Relaxed structures: In2ZrSe3

In In2ZrSe3, every Zr atom was replaced by Ti or Sn. Each began in the structure of In2ZrSe3, and the atoms and the lattice relaxed within its symmetry.

In2ZrSe3 (P21/m), relaxed in rev-vdW-DF2 (VASP):
{"group": "P2_1/m", "cell": {"a": 8.031, "b": 3.87, "c": 10.561, "beta": 96.99}, "sites": [["In", "2e", 0.0629, 0.75, 0.1658], ["In", "2e", 0.2562, 0.25, 0.5054], ["Se", "2e", 0.1274, 0.75, 0.686], ["Se", "2e", 0.2948, 0.25, 0.9889], ["Se", "2e", 0.4472, 0.75, 0.2926], ["Zr", "2e", 0.4138, 0.75, 0.8388]]}

In2TiSe3 (P21/m), relaxed in rev-vdW-DF2 (VASP):
{"group": "P2_1/m", "cell": {"a": 7.75, "b": 3.753, "c": 10.336, "beta": 96.82}, "sites": [["In", "2e", 0.0717, 0.75, 0.1577], ["In", "2e", 0.2574, 0.25, 0.5031], ["Se", "2e", 0.1292, 0.75, 0.6925], ["Se", "2e", 0.3033, 0.25, 0.9867], ["Se", "2e", 0.4476, 0.75, 0.2885], ["Ti", "2e", 0.4128, 0.75, 0.8405]]}

In2TiSe3 (P21/m), held on the lattice of In2ZrSe3, relaxed in r2SCAN+rVV10 (VASP):
{"group": "P2_1/m", "cell": {"a": 8.144, "b": 3.862, "c": 10.453, "beta": 97.81}, "sites": [["In", "2e", 0.0409, 0.75, 0.1606], ["In", "2e", 0.2665, 0.25, 0.5163], ["Se", "2e", 0.1431, 0.75, 0.6943], ["Se", "2e", 0.3146, 0.25, 0.9835], ["Se", "2e", 0.4543, 0.75, 0.2812], ["Ti", "2e", 0.416, 0.75, 0.8403]]}

In2TiSe3 (P21/m), held on the lattice of In2ZrSe3, relaxed in rev-vdW-DF2 (VASP):
{"group": "P2_1/m", "cell": {"a": 8.031, "b": 3.87, "c": 10.561, "beta": 96.99}, "sites": [["In", "2e", 0.0632, 0.75, 0.1537], ["In", "2e", 0.2635, 0.25, 0.5177], ["Se", "2e", 0.137, 0.75, 0.6999], ["Se", "2e", 0.3135, 0.25, 0.9845], ["Se", "2e", 0.4501, 0.75, 0.2803], ["Ti", "2e", 0.4117, 0.75, 0.84]]}
